Relaxed structures from a DFT study of an O vacancy near the interface of Al2O3 on Al0.25Ga0.75N(0001)

They can include metastable forms and reference structures, such as a clean host or a free molecule. Learned potentials proposed many of the starting structures, and made any amorphous part.

A periodic cell (Al71Ga56H4N75O78, charge +1, net moment 1 μB), relaxed in r2SCAN:
284
Lattice="11.4785 0 0 -0.4415 11.47 0 -0.3357 -0.4538 23.5157" pbc="T T T"
N 3.49 0.884 0.017
N 5.575 3.178 0.038
N 2.525 4.001 0.127
N 10.946 4.796 0.124
N 7.839 5.494 0.066
N 0.801 10.088 0.062
N 0.353 1.681 0.201
N 8.72 2.397 0.153
N 4.707 6.29 0.205
N 6.915 8.591 0.187
N 6.533 0.161 0.32
N 1.731 7.08 0.282
N 10.036 7.843 0.33
N 3.942 9.325 0.258
N 9.112 10.92 0.335
Al 5.173 1.457 0.731
Ga 2.179 2.178 0.727
Ga 7.346 3.719 0.692
Ga 10.471 3.003 0.756
Ga 4.32 4.463 0.772
Ga 1.217 5.254 0.815
Ga 9.564 6 0.818
Ga 6.535 6.761 0.786
Ga 2.562 10.623 0.766
Ga 10.955 11.337 0.812
Al 8.28 0.717 0.887
Al 3.482 7.57 0.854
Ga 0.35 8.351 0.858
Ga 8.661 9.09 0.906
Al 5.661 9.834 0.865
N 5.169 1.389 2.676
N 2.151 2.165 2.703
N 10.511 2.966 2.709
N 7.394 3.723 2.692
N 4.313 4.487 2.732
N 6.519 6.795 2.741
N 3.394 7.556 2.741
N 2.55 10.664 2.728
N 8.236 0.679 2.766
N 1.236 5.301 2.766
N 9.606 6.011 2.771
N 0.389 8.302 2.8
N 8.719 9.087 2.822
N 5.657 9.888 2.752
N 10.945 11.367 2.756
Al 6.499 0.178 3.346
Al 3.441 0.928 3.339
Ga 5.635 3.189 3.324
Ga 2.546 3.972 3.346
Ga 0.362 1.695 3.355
Ga 8.731 2.472 3.357
Ga 10.945 4.743 3.383
Ga 7.827 5.499 3.363
Ga 4.749 6.28 3.359
Al 1.679 7.042 3.381
Ga 10.063 7.804 3.39
Ga 6.947 8.576 3.412
Ga 3.868 9.36 3.356
Ga 0.806 10.111 3.4
Ga 9.159 10.886 3.399
N 6.52 0.168 5.25
N 3.406 0.89 5.258
N 0.313 1.717 5.315
N 8.783 2.47 5.318
N 5.644 3.207 5.285
N 2.545 3.972 5.302
N 10.927 4.701 5.346
N 7.809 5.539 5.321
N 4.797 6.31 5.32
N 1.667 7.031 5.282
N 10.031 7.834 5.346
N 3.844 9.381 5.312
N 0.827 10.121 5.348
N 6.988 8.556 5.366
N 9.17 10.83 5.357
Ga 8.283 0.675 5.926
Ga 5.177 1.421 5.904
Ga 2.1 2.186 5.941
Al 10.505 2.953 5.946
Ga 7.415 3.727 5.918
Ga 4.321 4.501 5.893
Ga 1.223 5.249 5.949
Ga 9.605 6.018 5.923
Al 6.531 6.802 5.917
Ga 3.432 7.575 5.922
Ga 0.347 8.321 5.936
Al 8.729 9.078 5.944
Ga 5.638 9.859 5.929
Al 2.553 10.626 5.927
Ga 11.39 -0.087 5.957
N 4.278 4.49 7.84
N 6.54 6.805 7.811
N 2.573 10.6 7.831
N -0.054 -0.056 7.919
N 8.286 0.7 7.89
N 5.167 1.433 7.86
N 2.065 2.223 7.924
N 10.503 2.899 7.861
N 7.443 3.693 7.876
N 1.256 5.219 7.932
N 9.618 6.002 7.871
N 3.442 7.617 7.882
N 0.351 8.307 7.889
N 8.743 9.086 7.854
N 5.598 9.861 7.89
Ga 5.634 3.225 8.435
Ga 4.771 6.292 8.422
Ga 6.508 0.183 8.512
Ga 3.4 0.917 8.507
Al 0.338 1.685 8.532
Al 8.754 2.442 8.461
Al 2.579 3.963 8.476
Ga 10.913 4.712 8.501
Ga 7.838 5.515 8.47
Ga 1.685 7.045 8.502
Ga 10.063 7.782 8.5
Ga 6.958 8.596 8.484
Al 3.862 9.375 8.476
Ga 0.811 10.089 8.526
Ga 9.197 10.883 8.492
N 8.787 2.456 10.348
N 4.789 6.275 10.347
N 5.613 3.258 10.377
N 2.663 3.975 10.391
N 7.813 5.519 10.425
N 3.862 9.416 10.379
N 9.222 10.884 10.441
N 6.467 0.195 10.485
N 3.373 0.885 10.482
N 0.313 1.683 10.485
N 10.886 4.693 10.485
N 1.707 7.025 10.487
N 10.07 7.746 10.455
N 6.937 8.681 10.473
N 0.85 10.039 10.496
Ga 7.414 3.695 10.913
Ga 1.247 5.196 10.89
Ga 3.511 7.596 10.946
Ga 5.127 1.507 11.026
Al 10.467 2.923 11.038
Al 4.396 4.553 10.97
Ga 8.776 9.11 10.982
Al 5.582 9.914 11.031
Ga 8.29 0.679 11.067
Ga 2.092 2.226 11.059
Ga 9.539 5.996 11.144
Ga 6.52 6.838 11.081
Ga 0.351 8.25 11.131
Al 2.549 10.597 11.103
Ga -0.049 -0.172 11.159
H 8.336 0.688 12.603
O 4.777 4.76 12.734
O 1.196 4.996 12.726
O 7.353 3.348 12.752
O 3.954 7.481 12.757
O 9.155 8.999 12.803
O 5.294 9.917 12.781
O 4.741 2.015 12.86
O 10.42 2.967 12.867
O 2.574 10.78 12.896
O 1.875 2.422 12.988
O 8.926 6.106 13.006
O -0.22 10.78 12.978
O 0.255 7.886 13.051
Al 5.713 3.375 13.619
Al 8.379 7.687 13.608
Al 8.782 2.823 13.735
Al 0.52 3.57 13.663
Al 4.003 6.008 13.776
Al 0.838 6.373 13.789
Al 5.166 8.392 13.798
Al 10.676 9.267 13.922
Al 4.106 10.828 13.875
Al 3.324 2.2 13.985
Al 1.605 -0.273 14.166
O 8.705 1.265 14.628
O -0.385 5.327 14.558
O 2.434 6.205 14.637
O 6.994 8.483 14.557
O 5.575 0.413 14.84
O 4.14 3.584 14.832
Al 9.311 5.651 14.825
O 5.156 6.811 14.823
O 4.183 9.375 14.932
O 3.153 0.675 14.952
O 9.615 7.573 14.982
O 0.468 0.815 15.067
O 6.674 2.9 15.091
O 9.024 3.909 15.058
O 0.752 9.675 15.098
O 9.492 10.192 15.087
Al 10.194 0.449 15.257
Al 7.07 1.091 15.444
O 0.884 3.366 15.396
O 7.507 5.804 15.517
Al 8 9.541 15.763
Al 6.525 7.204 15.979
Al 7.483 4.103 16.197
Al -0.113 4.739 16.314
Al 4.561 0.776 16.382
Al 2.345 6.371 16.413
O 7.251 10.971 16.383
Al 0.567 1.943 16.561
Al 4.34 3.881 16.585
Al 4.003 9.06 16.636
O 2.495 8.117 16.729
O 10.327 1.282 16.777
O 9.734 5.68 16.79
O 0.711 6.182 16.803
Al 0.971 9.131 16.759
Al 9.646 7.466 16.909
O 7.954 8.155 16.874
O 6.196 1.347 17.057
O 3.827 2.275 17.12
O 5.921 4.426 17.231
O 5.303 7.924 17.178
O 3.254 5.133 17.27
O 10.783 8.8 17.273
O 3.965 10.701 17.329
O -0.2 3.417 17.54
O 8.487 3.692 17.668
Al 7.187 0.26 17.931
Al 9.618 2.381 17.948
O 1.528 1.33 17.988
O 1.554 9.819 18.343
O 8.505 1.094 18.635
Al 9.068 5.239 18.552
Al 3.264 2.24 18.809
O 9.706 7.12 18.822
Al 5.072 7.577 18.923
Al 10.278 9.229 18.96
Al 1.525 -0.075 19.102
Al 5.881 4.544 19.063
O 5.912 10.704 19.099
O 2.1 3.603 19.192
Al 2.916 5.23 19.247
O 3.743 8.74 19.202
O 8.675 10.011 19.18
Al 4.097 10.589 19.246
O -0.633 10.935 19.176
Al 0.274 3.383 19.336
O 4.638 5.92 19.287
O 1.672 6.567 19.324
O 3.396 0.535 19.481
O 10.562 2.072 19.478
O 4.777 3.188 19.524
O 10.639 4.857 19.464
Al 1.939 8.372 19.503
Al 9.852 0.401 19.572
O 7.522 5.123 19.568
Al -0.199 6.581 19.683
Al 7.114 9.597 19.731
O 6.496 8.006 19.787
O 0.108 8.428 19.929
O 1.577 -0.346 21.018
O 6.707 1.996 21.213
O 0.54 3.547 21.213
O 3.03 5.049 21.17
O 3.977 10.522 21.188
O 9.285 0.523 21.289
O 2.046 8.587 21.322
O 3.392 2.211 21.432
Al 5.216 2.849 21.424
O 5.781 4.68 21.409
O 10.801 6.288 21.446
O 8.93 3.767 21.469
Al 7.582 5.044 21.515
O 7.237 9.665 21.496
Al 3.173 0.381 21.556
O 8.01 6.841 21.6
O 4.812 7.56 21.584
O 10.018 9.196 21.615
Al 0.469 9.517 21.63
Al 10.584 4.466 21.734
Al 8.324 2.037 21.774
Al 2.229 3.563 21.764
Al 6.616 7.986 21.759
Al 4.457 5.813 21.856
Al 3.659 8.917 21.915
Al 9.618 7.459 22.02
Al 8.744 10.393 22.035
H 0.012 1.203 22.695
H 6.228 -0.31 22.809
H 1.361 6.645 22.777

A periodic cell (Al71Ga56H4N75O78, charge +2), relaxed in r2SCAN:
284
Lattice="11.4785 0 0 -0.4415 11.47 0 -0.3357 -0.4538 23.5157" pbc="T T T"
N 3.481 0.885 0.019
N 5.567 3.178 0.044
N 2.517 4.004 0.13
N 10.935 4.796 0.129
N 7.828 5.494 0.071
N 0.794 10.087 0.065
N 0.345 1.68 0.203
N 8.71 2.396 0.158
N 4.699 6.291 0.21
N 6.906 8.59 0.193
N 6.524 0.159 0.325
N 1.722 7.08 0.288
N 10.025 7.843 0.339
N 3.932 9.325 0.263
N 9.104 10.919 0.343
Al 5.165 1.455 0.731
Ga 2.17 2.179 0.725
Ga 7.337 3.718 0.694
Ga 10.463 3.001 0.755
Ga 4.312 4.463 0.774
Ga 1.207 5.254 0.815
Ga 9.553 5.999 0.821
Ga 6.526 6.76 0.789
Ga 2.553 10.623 0.767
Ga 10.948 11.335 0.814
Al 8.271 0.716 0.89
Al 3.472 7.569 0.858
Ga 0.341 8.35 0.859
Ga 8.65 9.091 0.911
Al 5.652 9.832 0.869
N 5.159 1.382 2.678
N 2.141 2.16 2.703
N 10.503 2.961 2.71
N 7.386 3.719 2.698
N 4.303 4.484 2.737
N 3.385 7.551 2.749
N 2.54 10.659 2.73
N 8.227 0.673 2.771
N 1.225 5.297 2.767
N 9.595 6.006 2.779
N 6.508 6.79 2.751
N 0.379 8.298 2.803
N 8.707 9.082 2.831
N 5.648 9.881 2.759
N 10.936 11.361 2.76
Al 6.489 0.172 3.345
Al 3.43 0.923 3.337
Ga 5.625 3.181 3.316
Ga 2.532 3.966 3.34
Ga 0.353 1.689 3.352
Ga 8.724 2.465 3.352
Ga 10.937 4.736 3.379
Ga 7.816 5.493 3.366
Ga 4.74 6.275 3.361
Al 1.667 7.036 3.379
Ga 10.054 7.8 3.387
Ga 6.937 8.569 3.416
Ga 3.857 9.357 3.353
Ga 0.796 10.106 3.399
Ga 9.151 10.882 3.398
N 6.51 0.157 5.254
N 3.395 0.881 5.26
N 0.302 1.707 5.317
N 8.776 2.457 5.318
N 5.634 3.192 5.282
N 2.529 3.961 5.298
N 10.919 4.69 5.346
N 7.798 5.529 5.335
N 4.786 6.3 5.335
N 1.652 7.022 5.283
N 10.021 7.827 5.35
N 3.834 9.376 5.315
N 6.977 8.544 5.383
N 0.817 10.111 5.352
N 9.161 10.819 5.361
Ga 8.274 0.663 5.922
Ga 5.165 1.408 5.899
Ga 2.088 2.175 5.936
Al 10.496 2.943 5.943
Ga 7.404 3.706 5.901
Ga 4.306 4.479 5.872
Ga 1.213 5.239 5.946
Ga 9.604 6.009 5.909
Al 6.521 6.791 5.922
Ga 3.413 7.572 5.908
Ga 0.337 8.314 5.934
Al 8.722 9.07 5.94
Ga 5.625 9.851 5.924
Al 2.541 10.619 5.926
Ga 11.381 -0.096 5.953
N 4.258 4.458 7.823
N 6.526 6.786 7.85
N 2.562 10.588 7.834
N -0.065 -0.069 7.92
N 8.275 0.682 7.89
N 5.156 1.414 7.859
N 2.052 2.208 7.923
N 10.493 2.889 7.863
N 7.431 3.662 7.865
N 1.247 5.209 7.937
N 9.621 5.99 7.865
N 3.418 7.613 7.874
N 0.338 8.297 7.894
N 8.733 9.073 7.865
N 5.588 9.848 7.903
Ga 5.62 3.203 8.424
Ga 7.859 5.464 8.413
Ga 4.71 6.259 8.354
Ga 6.499 0.176 8.515
Ga 3.387 0.905 8.505
Al 0.328 1.673 8.529
Al 8.749 2.419 8.454
Al 2.561 3.943 8.474
Ga 10.91 4.697 8.504
Ga 1.667 7.035 8.503
Ga 10.058 7.767 8.499
Ga 6.954 8.608 8.452
Al 3.847 9.366 8.478
Ga 0.8 10.079 8.527
Ga 9.191 10.877 8.491
N 8.779 2.434 10.343
N 4.729 6.236 10.298
N 5.601 3.236 10.368
N 2.647 3.96 10.393
N 7.818 5.476 10.4
N 3.854 9.405 10.385
N 9.208 10.866 10.44
N 6.461 0.171 10.49
N 3.361 0.874 10.483
N 0.3 1.673 10.482
N 10.867 4.689 10.498
N 1.703 7.015 10.496
N 10.062 7.729 10.459
N 0.838 10.027 10.5
N 6.921 8.62 10.553
Ga 6.487 6.773 10.659
Ga 7.399 3.65 10.907
Ga 1.237 5.186 10.901
Ga 3.499 7.594 10.947
Ga 5.113 1.487 11.029
Al 10.456 2.911 11.039
Al 4.378 4.516 10.97
Ga 8.793 9.097 10.994
Ga 8.282 0.661 11.074
Ga 2.077 2.211 11.064
Ga 0.348 8.241 11.14
Al 5.558 9.906 11.063
Al 2.535 10.591 11.109
Ga -0.056 -0.174 11.157
Ga 9.524 5.995 11.157
H 8.334 0.667 12.608
O 7.352 3.334 12.746
O 4.82 4.773 12.715
O 1.203 5.002 12.734
O 4.106 7.474 12.714
O 9.212 9.037 12.806
O 5.285 9.945 12.81
O 4.727 2.025 12.858
O 10.406 2.958 12.863
O 2.571 10.782 12.897
O 1.859 2.423 12.987
O 8.799 6.175 12.995
O -0.203 10.819 12.978
O 0.265 7.894 13.061
Al 5.716 3.372 13.619
Al 8.776 2.812 13.737
Al 0.498 3.583 13.662
Al 8.488 7.762 13.684
Al 4.051 6.015 13.768
Al 0.834 6.373 13.813
Al 5.152 8.444 13.852
Al 10.736 9.317 13.927
Al 4.085 10.869 13.898
Al 3.311 2.23 13.987
Al 1.615 -0.233 14.17
O 11.051 5.298 14.504
O 7.023 8.489 14.516
O 8.701 1.26 14.633
O 2.473 6.248 14.594
O 4.135 3.621 14.817
Al 9.279 5.643 14.839
O 5.176 6.842 14.831
O 5.574 0.434 14.857
O 3.158 0.691 14.939
O 9.669 7.557 15.006
O 4.165 9.41 14.962
O 0.47 0.834 15.078
O 6.662 2.904 15.092
O 8.998 3.905 15.054
O 0.762 9.704 15.096
O 9.501 10.2 15.093
Al 10.198 0.463 15.267
O 0.887 3.384 15.39
Al 7.071 1.102 15.46
O 7.504 5.805 15.542
Al 8.007 9.57 15.785
Al 6.537 7.211 15.997
Al 7.463 4.1 16.212
Al -0.117 4.752 16.294
Al 4.572 0.801 16.401
Al 2.359 6.403 16.377
O 7.243 10.985 16.399
Al 0.568 1.965 16.57
Al 4.325 3.904 16.581
O 0.699 6.242 16.658
O 2.5 8.139 16.729
Al 4.003 9.086 16.675
O 10.325 1.306 16.779
O 9.742 5.675 16.787
Al 0.972 9.143 16.758
Al 9.671 7.464 16.92
O 7.968 8.159 16.853
O 6.203 1.37 17.072
O 3.819 2.295 17.111
O 5.905 4.434 17.233
O 5.314 7.944 17.183
O 3.232 5.155 17.251
O 10.784 8.817 17.276
O 3.968 10.732 17.347
O -0.19 3.444 17.537
O 8.48 3.699 17.671
Al 7.183 0.278 17.953
O 1.531 1.345 17.991
Al 9.615 2.395 17.956
O 1.549 9.832 18.342
O 8.508 1.108 18.644
Al 9.06 5.243 18.557
Al 3.255 2.253 18.808
O 9.702 7.121 18.813
Al 5.07 7.586 18.93
Al 10.278 9.253 18.961
Al 1.524 -0.061 19.107
Al 5.868 4.551 19.07
O 5.91 10.717 19.114
O 2.097 3.62 19.186
Al 2.901 5.248 19.244
O 3.739 8.753 19.184
O 8.67 10.021 19.178
O -0.636 10.955 19.176
Al 0.272 3.401 19.34
O 4.624 5.929 19.277
O 1.644 6.578 19.288
Al 4.096 10.605 19.264
O 3.39 0.549 19.489
O 10.565 2.088 19.478
O 4.769 3.191 19.524
O 10.631 4.869 19.468
Al 1.929 8.383 19.496
Al 9.853 0.419 19.582
O 7.512 5.13 19.568
Al -0.216 6.594 19.699
Al 7.112 9.606 19.741
O 6.495 8.014 19.79
O 0.097 8.441 19.932
O 1.572 -0.343 21.02
O 6.699 2.001 21.214
O 0.536 3.561 21.213
O 3.014 5.068 21.167
O 3.967 10.525 21.192
O 9.282 0.53 21.296
O 2.042 8.585 21.315
O 3.383 2.221 21.438
Al 5.207 2.852 21.424
O 5.769 4.686 21.405
O 8.921 3.771 21.471
Al 7.572 5.048 21.517
O 10.79 6.296 21.454
O 7.232 9.67 21.505
Al 3.163 0.39 21.561
O 8.002 6.844 21.604
O 4.805 7.565 21.581
O 10.011 9.2 21.622
Al 0.463 9.519 21.632
Al 10.574 4.471 21.739
Al 8.314 2.042 21.779
Al 2.223 3.576 21.767
Al 6.609 7.99 21.764
Al 4.446 5.82 21.86
Al 3.65 8.919 21.92
Al 9.607 7.466 22.031
Al 8.74 10.399 22.042
H 0.002 1.199 22.697
H 6.221 -0.314 22.814
H 1.355 6.646 22.782

A periodic cell (Al71Ga56H4N75O78, charge +2), relaxed in r2SCAN:
284
Lattice="11.4785 0 0 -0.4415 11.47 0 -0.3357 -0.4538 23.5157" pbc="T T T"
N 3.506 0.874 0.027
N 5.587 3.168 0.04
N 2.54 3.992 0.133
N 10.961 4.781 0.139
N 7.85 5.483 0.072
N 0.814 10.077 0.07
N 0.37 1.674 0.198
N 8.733 2.393 0.162
N 4.723 6.284 0.202
N 6.932 8.584 0.186
N 6.55 0.156 0.316
N 1.748 7.071 0.284
N 10.049 7.837 0.322
N 3.965 9.32 0.258
N 9.129 10.911 0.335
Al 5.189 1.447 0.732
Ga 2.195 2.168 0.726
Ga 7.358 3.709 0.697
Ga 10.488 2.991 0.759
Ga 4.334 4.458 0.769
Ga 1.235 5.246 0.816
Ga 9.58 5.994 0.815
Ga 6.548 6.757 0.782
Al 3.5 7.566 0.846
Ga 2.582 10.612 0.766
Ga 10.971 11.332 0.805
Al 8.295 0.71 0.881
Ga 0.364 8.338 0.851
Ga 8.678 9.082 0.901
Al 5.681 9.83 0.861
N 5.188 1.386 2.673
N 2.171 2.159 2.698
N 10.531 2.96 2.711
N 7.411 3.72 2.692
N 4.333 4.482 2.726
N 6.538 6.79 2.739
N 3.416 7.551 2.732
N 5.676 9.885 2.747
N 2.571 10.659 2.723
N 10.966 11.363 2.746
N 8.254 0.674 2.759
N 1.256 5.294 2.766
N 9.626 6.006 2.77
N 0.407 8.296 2.794
N 8.74 9.082 2.82
Al 6.518 0.176 3.334
Al 3.462 0.923 3.331
Ga 0.387 1.688 3.342
Ga 8.748 2.466 3.342
Ga 5.652 3.184 3.316
Ga 2.568 3.963 3.333
Ga 4.767 6.275 3.347
Ga 3.887 9.355 3.342
Ga 10.966 4.738 3.373
Ga 7.846 5.495 3.354
Al 1.703 7.038 3.364
Ga 10.085 7.799 3.377
Ga 6.965 8.573 3.396
Ga 0.827 10.108 3.382
Ga 9.181 10.886 3.379
N 6.54 0.171 5.237
N 3.431 0.889 5.252
N 0.343 1.712 5.301
N 8.802 2.468 5.303
N 5.667 3.205 5.278
N 2.575 3.964 5.289
N 10.952 4.698 5.347
N 7.835 5.538 5.32
N 4.818 6.305 5.309
N 1.697 7.03 5.262
N 10.058 7.831 5.342
N 3.863 9.378 5.298
N 0.853 10.122 5.33
N 9.195 10.837 5.336
N 7.006 8.556 5.352
Ga -0.062 -0.09 5.935
Ga 8.302 0.674 5.903
Ga 5.199 1.422 5.893
Ga 2.126 2.183 5.93
Al 10.527 2.936 5.913
Ga 7.436 3.72 5.895
Ga 4.347 4.498 5.881
Ga 1.264 5.248 5.912
Ga 9.63 6.017 5.904
Al 6.549 6.803 5.891
Ga 3.458 7.574 5.905
Ga 0.386 8.324 5.9
Al 8.749 9.088 5.9
Ga 5.652 9.863 5.902
Al 2.578 10.626 5.911
N 10.526 2.874 7.826
N 4.309 4.489 7.833
N 6.559 6.806 7.79
N 8.765 9.11 7.804
N 2.601 10.602 7.817
N -0.022 -0.06 7.899
N 8.304 0.707 7.868
N 5.192 1.439 7.851
N 2.092 2.223 7.92
N 7.465 3.691 7.863
N 1.309 5.219 7.894
N 9.655 6.003 7.894
N 3.465 7.615 7.869
N 0.402 8.316 7.855
N 5.61 9.87 7.859
Al 8.776 2.44 8.44
Ga 5.656 3.223 8.431
Ga 10.995 4.665 8.388
Ga 7.836 5.506 8.404
Ga 4.786 6.292 8.406
Ga 10.105 7.844 8.393
Ga 6.978 8.617 8.418
Ga 6.529 0.184 8.492
Ga 3.43 0.914 8.495
Al 0.368 1.675 8.516
Al 2.615 3.96 8.466
Ga 1.714 7.041 8.484
Al 3.883 9.372 8.461
Ga 0.847 10.096 8.509
Ga 9.222 10.904 8.454
N 8.805 2.465 10.33
N 4.822 6.274 10.336
N 5.646 3.267 10.378
N 2.693 3.976 10.392
N 10.964 4.642 10.383
N 7.86 5.535 10.431
N 10.118 7.807 10.376
N 6.959 8.689 10.37
N 3.879 9.404 10.365
N 9.247 10.903 10.399
N 6.491 0.193 10.467
N 3.406 0.881 10.473
N 0.337 1.68 10.477
N 1.723 7.011 10.476
N 0.881 10.043 10.485
Ga 9.674 5.999 10.596
Ga 7.442 3.693 10.915
Ga 1.288 5.186 10.899
Ga 8.77 9.131 10.901
Ga 8.31 0.679 11.049
Ga 5.158 1.506 11.024
Ga 2.125 2.214 11.034
Al 10.481 2.908 11.024
Al 4.424 4.557 10.979
Ga 6.544 6.875 10.961
Ga 3.528 7.587 10.955
Al 5.61 9.902 10.99
Ga -0.029 -0.177 11.139
Ga 0.395 8.261 11.118
Al 2.581 10.596 11.104
H 8.352 0.71 12.585
O 4.75 4.755 12.745
O 1.062 4.963 12.731
O 9.068 9.081 12.726
O 5.343 9.854 12.738
O 7.378 3.432 12.767
O 6.68 7.288 12.766
O 3.88 7.434 12.765
O 4.777 2.016 12.854
O 10.407 2.969 12.859
O 2.604 10.776 12.903
O 1.909 2.394 12.966
O 0.19 7.872 13.022
O -0.215 10.755 12.958
Al 5.709 3.396 13.622
Al 0.545 3.458 13.619
Al 8.024 8.009 13.596
Al 5.242 8.261 13.719
Al 8.774 2.854 13.774
Al 3.953 5.988 13.809
Al 0.751 6.352 13.801
Al 10.61 9.26 13.84
Al 4.171 10.714 13.838
Al 3.356 2.156 13.978
Al 1.162 11.164 14.188
O 8.698 1.274 14.631
O 2.356 6.16 14.64
O 9.308 7.394 14.595
O 10.981 5.444 14.662
O 5.553 0.358 14.835
O 4.136 3.555 14.839
O 6.868 8.661 14.823
O 5.085 6.763 14.9
O 4.176 9.282 14.869
O 3.099 0.689 14.991
O 0.427 0.801 15.037
O 6.67 2.878 15.08
O 8.968 3.978 15.079
O 0.701 9.648 15.117
O 9.459 10.124 15.093
Al 9.217 5.726 15.158
Al 10.161 0.408 15.265
Al 7.044 1.069 15.446
O 0.839 3.359 15.361
O 7.425 5.783 15.702
Al 7.991 9.57 15.925
Al 6.455 7.221 16.033
Al 7.397 4.058 16.265
Al -0.068 4.721 16.308
Al 4.507 0.747 16.371
Al 2.333 6.359 16.42
O 7.309 11.052 16.459
Al 0.553 1.911 16.55
Al 4.307 3.852 16.599
Al 3.993 9.033 16.577
O 2.475 8.105 16.73
O 10.317 1.24 16.788
Al 0.945 9.11 16.784
O 9.704 5.768 16.927
O 0.724 6.132 16.898
O 6.144 1.346 17.043
O 7.994 8.15 16.969
O 3.791 2.254 17.133
O 5.286 7.942 17.227
O 5.88 4.331 17.293
O 3.253 5.128 17.278
Al 9.579 7.482 17.306
O 3.949 10.662 17.308
O 10.757 8.779 17.373
O -0.212 3.402 17.524
O 8.497 3.678 17.674
Al 9.627 2.364 17.947
Al 7.155 0.33 17.976
O 1.498 1.312 17.982
O 1.537 9.806 18.36
Al 9.052 5.155 18.645
O 8.487 1.132 18.682
Al 3.281 2.233 18.833
O 9.681 7.116 19.049
Al 5.063 7.578 18.963
Al 1.543 -0.073 19.115
Al 5.859 4.517 19.114
Al 10.315 9.289 19.103
O 5.903 10.718 19.103
O 2.105 3.591 19.19
O 3.739 8.737 19.247
O 8.682 10.036 19.2
Al 4.091 10.574 19.236
O -0.621 10.971 19.247
Al 0.288 3.366 19.335
Al 2.915 5.221 19.255
O 4.638 5.911 19.306
O 1.686 6.561 19.368
O 3.392 0.52 19.467
O 10.561 2.08 19.48
O 10.661 4.842 19.482
Al 1.955 8.367 19.534
Al 9.843 0.424 19.597
O 4.772 3.155 19.559
O 7.511 5.086 19.599
Al 7.11 9.616 19.737
Al -0.158 6.558 19.756
O 6.512 8.014 19.786
O 0.146 8.422 19.981
O 1.604 -0.362 21.037
O 6.716 1.987 21.224
O 0.551 3.521 21.219
O 3.035 5.029 21.176
O 3.995 10.526 21.193
O 9.292 0.526 21.311
O 3.392 2.188 21.442
O 5.782 4.662 21.413
O 2.073 8.573 21.354
Al 5.22 2.827 21.451
O 8.943 3.76 21.478
Al 7.583 5.028 21.549
O 10.832 6.26 21.492
O 7.239 9.668 21.502
Al 3.187 0.365 21.577
O 8.015 6.824 21.606
O 4.832 7.549 21.579
O 10.018 9.19 21.587
Al 0.506 9.508 21.657
Al 8.33 2.033 21.787
Al 2.238 3.546 21.773
Al 10.602 4.44 21.757
Al 6.633 7.981 21.758
Al 4.462 5.804 21.853
Al 3.689 8.916 21.915
Al 9.627 7.444 22.009
Al 8.75 10.388 22.038
H 0.027 1.2 22.692
H 6.241 -0.314 22.806
H 1.378 6.633 22.779
